Relaxed point defects in HfTa5C5 (C2/m)

Each is one defect in a periodic cell, named by the atoms that it adds and removes. Nearby atoms may have rearranged, and its site needn't be the most stable one. Unless it was free, the lattice is the bulk crystal's, which may come from another functional.

La in place of one Hf atom (C30Hf5LaTa30), relaxed in r2SCAN:
66
Lattice="-2.9816 6.7561 -5.9516 -5.9633 0 -11.9032 -9.9573 0 0.0084" pbc="T T T"
C -12.93 4.5 -15.835
Ta -14.915 4.502 -14.87
Ta -7.014 2.285 -13.892
C -16.913 4.513 -13.898
Ta -11.982 4.508 -13.868
Ta -13.873 2.28 -12.878
C -8.907 2.262 -12.897
C -13.881 4.514 -12.893
Ta -8.921 4.507 -12.865
La -15.917 0.002 -11.893
C -10.938 0.002 -11.898
Hf -10.938 2.263 -11.898
C -15.917 2.374 -11.893
Hf -15.917 4.545 -11.894
C -10.938 4.509 -11.898
Ta -12.921 0.002 -10.918
C -12.97 2.262 -10.898
Ta -8.003 2.28 -10.918
Ta -12.955 4.508 -10.93
C -7.996 4.514 -10.902
C -8.118 0.002 -10.834
Ta -9.965 0.002 -9.896
Ta -14.862 2.285 -9.904
C -9.948 2.26 -9.883
Ta -9.894 4.507 -9.927
C -4.963 4.513 -9.898
C -4.905 0.002 -9.779
Ta -6.981 0.002 -8.886
Ta -11.933 2.258 -8.918
Ta -6.962 4.503 -8.926
C -8.96 0.002 -7.952
C -8.946 4.5 -7.961
Ta -4.008 0.002 -7.892
C -13.931 2.248 -7.946
Ta -9.001 2.253 -7.917
Ta -4.033 4.475 -7.94
Ta -10.904 0.002 -6.922
C -5.922 0.002 -6.933
C -10.899 2.246 -6.941
Ta -5.939 2.253 -6.914
Ta -10.892 4.481 -6.926
C -5.925 4.498 -6.946
C -12.935 0.002 -5.942
Hf -7.956 0.002 -5.946
Hf -12.935 2.215 -5.942
C -7.957 2.251 -5.946
C -12.935 4.386 -5.942
Hf -7.957 4.498 -5.946
C -9.99 0.002 -4.958
Ta -5.009 0.002 -4.97
C -5.014 2.246 -4.951
Ta -9.974 2.253 -4.979
Ta -5.022 4.481 -4.966
C -9.988 4.498 -4.947
Ta -11.905 0.002 -4
Ta -6.912 2.253 -3.975
Ta -11.881 4.475 -3.952
C -6.953 0.002 -3.94
C -1.982 2.248 -3.946
Ta -8.932 0.002 -3.006
Ta -3.98 2.258 -2.974
C -11.008 0.002 -2.113
Ta -5.948 0.002 -1.996
C -5.965 2.26 -2.009
C -7.795 0.002 -1.058
Ta -2.992 0.002 -0.974

La in place of one Ta atom (C30Hf6LaTa29), relaxed in r2SCAN:
66
Lattice="-2.9816 6.7561 -5.9516 -5.9633 0 -11.9032 -9.9573 0 0.0084" pbc="T T T"
C -12.932 4.51 -15.85
Ta -14.918 4.5 -14.871
La -9.94 6.754 -14.876
Ta -6.983 2.263 -13.89
C -16.904 4.51 -13.893
Ta -12.071 4.534 -13.843
Ta -13.899 2.245 -12.885
C -8.908 2.276 -12.928
C -13.909 4.496 -12.871
Ta -8.874 4.533 -12.791
C -5.962 2.241 -11.894
Hf -10.945 2.278 -11.917
C -10.936 4.52 -11.905
Hf -5.952 4.483 -11.882
C -8.091 0.002 -11.085
Ta -12.885 0.002 -10.969
Ta -8.024 2.227 -11.008
C -12.946 2.264 -10.92
Ta -12.956 4.515 -10.906
C -7.989 4.484 -10.871
Ta -9.969 0.002 -9.965
C -14.732 0.002 -9.946
Ta -14.784 2.226 -9.947
C -9.951 2.251 -9.898
Ta -9.914 4.497 -9.91
C -4.959 4.477 -9.886
Ta -11.936 2.261 -8.92
Ta -6.958 4.417 -8.924
C -8.957 4.477 -7.962
Ta -13.904 0.002 -7.875
C -9.141 0.002 -7.894
Ta -9.089 2.226 -7.892
C -13.922 2.251 -7.941
Ta -4.002 4.497 -7.938
C -5.927 4.484 -6.977
Ta -10.988 0.002 -6.871
C -10.927 2.264 -6.919
Ta -10.917 4.515 -6.933
C -5.825 0.002 -6.764
Ta -5.892 2.227 -6.841
C -7.954 2.241 -5.953
Hf -7.964 4.483 -5.966
Hf -7.973 0.002 -5.888
C -2.997 0.002 -5.891
Hf -2.971 2.277 -5.931
C -2.98 4.52 -5.943
Ta -5.042 4.533 -5.057
Ta -9.974 2.245 -4.954
C -9.964 4.496 -4.969
C -10.007 0.002 -4.928
Ta -4.949 0.002 -4.869
C -5.008 2.276 -4.92
Ta -11.895 0.002 -3.955
Ta -6.933 2.264 -3.958
Ta -11.802 4.534 -3.996
C -6.956 0.002 -3.922
C -1.978 2.283 -3.934
Ta -8.955 0.002 -2.968
Ta -3.976 2.345 -2.972
C -10.954 0.002 -2.015
Ta -6.015 0.002 -1.981
C -5.975 2.283 -2.01
Ta -3.004 0.002 -1.076
C -7.902 0.002 -1.008
C -4.955 0.002 -0.053
Hf -9.937 0.002 -0.048

La in place of one C atom (C29Hf6LaTa30), relaxed in r2SCAN:
66
Lattice="-2.9816 6.7561 -5.9516 -5.9633 0 -11.9032 -9.9573 0 0.0084" pbc="T T T"
Ta -17.886 4.52 -15.839
C -12.936 4.511 -15.844
Ta -14.884 4.408 -14.882
Ta -11.975 4.483 -13.866
C -6.987 4.56 -13.909
C -8.929 2.18 -12.887
Ta -13.928 2.265 -12.858
Ta -9.035 4.233 -12.882
C -13.873 4.485 -12.873
Hf -10.984 2.235 -11.888
C -5.984 2.25 -11.889
C -10.963 4.493 -11.894
Hf -5.981 4.512 -11.906
Ta -12.953 0.002 -11.016
C -8.048 0.002 -10.933
C -13.001 2.267 -10.91
Ta -7.988 2.266 -10.896
Ta -12.979 4.493 -10.917
C -8.032 4.532 -10.932
Ta -9.992 0.002 -9.911
Ta -14.905 2.24 -9.888
C -9.955 2.249 -9.892
Ta -9.92 4.506 -9.934
C -4.976 4.502 -9.889
C -4.953 0.002 -9.795
Ta -7.152 0.002 -9.071
Ta -6.991 4.521 -8.953
Ta -11.902 2.352 -8.93
Ta -13.12 0.002 -8.311
C -8.984 0.002 -7.957
C -4.005 2.2 -7.957
Ta -8.994 2.277 -7.915
C -8.986 4.512 -7.94
Ta -4.009 4.521 -7.925
La -5.334 0.002 -7.123
Ta -10.835 0.002 -6.887
C -10.891 2.276 -6.922
Ta -6.053 2.527 -6.93
Ta -10.946 4.496 -6.906
C -5.947 4.581 -6.936
C -3.008 0.002 -6
Hf -3 2.248 -5.954
Hf -8.048 0.002 -5.892
C -7.981 2.267 -5.942
Hf -8.002 4.525 -5.937
C -3.002 4.511 -5.938
C -5.05 2.228 -4.981
Ta -9.997 2.268 -4.965
C -10.02 4.493 -4.958
C -9.973 0.002 -4.91
Ta -5.007 4.494 -4.944
Ta -4.842 0.002 -4.475
Ta -11.878 0.002 -3.962
Ta -6.939 2.254 -3.982
C -6.975 0.002 -3.921
C -1.995 2.258 -3.938
Ta -4.009 2.24 -3.002
Ta -8.98 0.002 -2.946
C -1.011 0.002 -2.002
C -6.005 2.249 -1.989
Ta -1.027 2.24 -1.973
Ta -6.058 0.002 -1.939
C -7.987 0.002 -1.012
Ta -2.972 0.002 -0.958
C -5.004 0.002 0.002
Hf -0.011 0.002 -0.001
